Relaxed point defects in BiS2 (C2/m)

Each is one defect in a periodic cell, named by the atoms that it adds and removes. Nearby atoms may have rearranged, and its site needn't be the most stable one. Unless it was free, the lattice is the bulk crystal's, which may come from another functional.

Lu in place of one Bi atom (Bi15LuS32), relaxed in r2SCAN+rVV10:
48
Lattice="-7.9176 -6.0319 -0.0345 0.9418 -6.0319 9.0553 -6.9757 4.0213 9.0208" pbc="T T T"
S -6.93 -4.139 3.045
Bi -8.996 -6.03 3.46
S -4.416 -5.995 4.093
S -4.476 -1.997 4.155
S -10.456 -3.984 4.802
S -2.542 -2.063 4.804
Bi -5.958 -8.017 5.479
Bi -5.981 -4.025 5.498
Bi -5.97 0.001 5.536
S 0.041 -3.942 5.828
S -7.913 -2.061 5.807
S -7.926 -6.034 5.856
S -3.36 -8.035 7.547
S -3.356 -4.03 7.57
S -3.393 0.005 7.562
S -11.388 -1.989 7.704
Bi -9.432 -8.028 8.066
Bi -9.548 -3.959 8.079
Bi -9.531 -0.071 8.079
Bi -1.494 -6.051 8.175
S -6.065 -6.052 8.51
S -6.091 -2.029 8.528
S -6.025 -10.33 8.657
S -6.004 2.184 8.693
S -7.912 -10.03 9.511
S -7.902 -6.004 9.473
S -7.913 -2.014 9.508
S -7.897 2.023 9.543
Bi -4.529 -8.088 9.892
Bi -4.513 -4.023 9.921
Bi -4.531 0.033 9.925
Lu -12.435 -2.009 10.295
S -10.592 -8.046 10.433
S -2.714 -6.077 10.486
S -10.615 -4.036 10.477
S -10.587 -0.001 10.472
S -13.869 -3.859 12.058
S -6.028 -6.047 12.162
S -6.026 -2.013 12.178
Bi -8.017 -8.026 12.446
Bi -7.988 0.004 12.394
Bi -7.936 -4.017 12.469
S -11.435 -6.079 13.183
S -3.533 -4.015 13.243
S -9.444 -1.938 13.734
S -9.492 -6.067 13.809
Bi -5.025 -2.006 14.632
S -6.984 -4.024 14.931
